Relaxed crystal structures

Ag2HgSnTeS3 (Cm), relaxed in HSE06+D3:
{"group": "Cm", "cell": {"a": 8.357, "b": 8.068, "c": 7.295, "beta": 124.07}, "sites": [["Ag", "4b", 0, 0.2101, 0], ["Hg", "2a", 0.4679, 0, 0.4709], ["Sn", "2a", 0.9605, 0, 0.4666], ["Te", "2a", 0.3507, 0, 0.7533], ["S", "2a", 0.8379, 0, 0.6938], ["S", "4b", 0.3577, 0.2617, 0.2269]]}

Rb2Ag2TeS (Pmma), relaxed in HSE06+D3:
{"group": "Pmma", "cell": {"a": 6.512, "b": 6.517, "c": 7.69}, "sites": [["Ag", "4g", 0, 0.2213, 0], ["S", "2e", 0.25, 0, 0.2059], ["Te", "2f", 0.25, 0.5, 0.7989], ["Rb", "2e", 0.25, 0, 0.637], ["Rb", "2f", 0.25, 0.5, 0.3293]]}

Rb2Cu2TeS (Pmma), relaxed in HSE06+D3:
{"group": "Pmma", "cell": {"a": 6.214, "b": 6.194, "c": 7.471}, "sites": [["Cu", "4g", 0, 0.2082, 0], ["S", "2e", 0.25, 0, 0.1795], ["Te", "2f", 0.25, 0.5, 0.823], ["Rb", "2e", 0.25, 0, 0.6355], ["Rb", "2f", 0.25, 0.5, 0.3323]]}

Rb2LiAgTeS (P2/m), relaxed in HSE06+D3:
{"group": "P2/m", "cell": {"a": 6.523, "b": 6.496, "c": 7.51, "beta": 89.58}, "sites": [["Ag", "2i", 0, 0.2187, 0], ["Li", "2j", 0.5, 0.2153, 0], ["S", "2m", 0.2733, 0, 0.1877], ["Te", "2n", 0.2563, 0.5, 0.8046], ["Rb", "2m", 0.2485, 0, 0.633], ["Rb", "2n", 0.2466, 0.5, 0.3255]]}

Cs2Ag2TeS (Pmma), relaxed in HSE06+D3:
{"group": "Pmma", "cell": {"a": 6.605, "b": 6.634, "c": 8.044}, "sites": [["Ag", "4g", 0, 0.2184, 0], ["S", "2e", 0.25, 0, 0.1937], ["Te", "2f", 0.25, 0.5, 0.8184], ["Cs", "2e", 0.25, 0, 0.6373], ["Cs", "2f", 0.25, 0.5, 0.3385]]}

Cs2AgCuTeS (P2/m), relaxed in HSE06+D3:
{"group": "P2/m", "cell": {"a": 6.499, "b": 6.433, "c": 7.946, "beta": 90}, "sites": [["Ag", "2i", 0, 0.2211, 0], ["Cu", "2j", 0.5, 0.2042, 0], ["S", "2m", 0.2762, 0, 0.1783], ["Te", "2n", 0.2708, 0.5, 0.8294], ["Cs", "2m", 0.249, 0, 0.6368], ["Cs", "2n", 0.2406, 0.5, 0.3381]]}

Cs4LiAg3Te2S2 (P2), relaxed in HSE06+D3:
{"group": "P2", "cell": {"a": 6.625, "b": 6.611, "c": 7.969, "beta": 89.6}, "sites": [["Ag", "1a", 0, 0.217, 0], ["Ag", "1a", 0, 0.7818, 0], ["Ag", "1c", 0.5, 0.7789, 0], ["Li", "1c", 0.5, 0.2112, 0], ["S", "2e", 0.2614, 0.0086, 0.1847], ["Te", "2e", 0.2525, 0.4957, 0.8201], ["Cs", "2e", 0.2488, -0.0016, 0.6358], ["Cs", "2e", 0.2475, 0.5032, 0.3365]]}

Cs3LiAg2TeS2 (P21/m), relaxed in HSE06+D3:
{"group": "P2_1/m", "cell": {"a": 13.562, "b": 4.55, "c": 9.298, "beta": 119.69}, "sites": [["Li", "2e", 0.9154, 0.25, -0.0068], ["Ag", "2e", 0.2461, 0.25, 0.0041], ["Ag", "2e", 0.5951, 0.25, -0.0074], ["S", "2e", 0.0263, 0.25, 0.846], ["S", "2e", 0.6992, 0.25, 0.8162], ["Te", "2e", 0.3488, 0.25, 0.797], ["Cs", "2e", 0.1878, 0.25, 0.3309], ["Cs", "2e", 0.8872, 0.25, 0.3436], ["Cs", "2e", 0.5202, 0.25, 0.3548]]}

Cs3LiAgCuTeS2 (P21/m), relaxed in HSE06+D3:
{"group": "P2_1/m", "cell": {"a": 14.2, "b": 4.4, "c": 9.018, "beta": 118.98}, "sites": [["Li", "2e", 0.9239, 0.25, 0.0003], ["Ag", "2e", 0.2243, 0.25, 0.0022], ["Cu", "2e", 0.6558, 0.25, 0.016], ["S", "2e", 0.0196, 0.25, 0.8344], ["S", "2e", 0.7047, 0.25, 0.8068], ["Te", "2e", 0.3508, 0.25, 0.8321], ["Cs", "2e", 0.1913, 0.25, 0.3537], ["Cs", "2e", 0.888, 0.25, 0.3579], ["Cs", "2e", 0.5113, 0.25, 0.3182]]}

Cs3LiAg2TeS2 (Cmcm), relaxed in HSE06+D3:
{"group": "Cmcm", "cell": {"a": 4.433, "b": 22.947, "c": 10.482}, "sites": [["Li", "4c", 0, 0.556, 0.25], ["S", "4c", 0, 0.4525, 0.25], ["Ag", "4c", 0, 0.8996, 0.25], ["Te", "4c", 0, 0.7787, 0.25], ["Ag", "4c", 0, 0.2087, 0.25], ["S", "4c", 0, 0.1009, 0.25], ["Cs", "4a", 0, 0, 0], ["Cs", "8f", 0, 0.6579, 0.0011]]}

Cs3LiAg2TeS2 (P21/m), relaxed in HSE06+D3:
{"group": "P2_1/m", "cell": {"a": 13.53, "b": 4.54, "c": 9.184, "beta": 118.46}, "sites": [["Li", "2e", 0.0797, 0.25, -0.0054], ["Ag", "2e", 0.7583, 0.25, 0.0036], ["Ag", "2e", 0.3981, 0.25, -0.0086], ["S", "2e", 0.8739, 0.25, 0.846], ["S", "2e", 0.1758, 0.25, 0.8125], ["Te", "2e", 0.517, 0.25, 0.7997], ["Cs", "2e", 0.0322, 0.25, 0.3372], ["Cs", "2e", 0.3397, 0.25, 0.3435], ["Cs", "2e", 0.7186, 0.25, 0.3549]]}
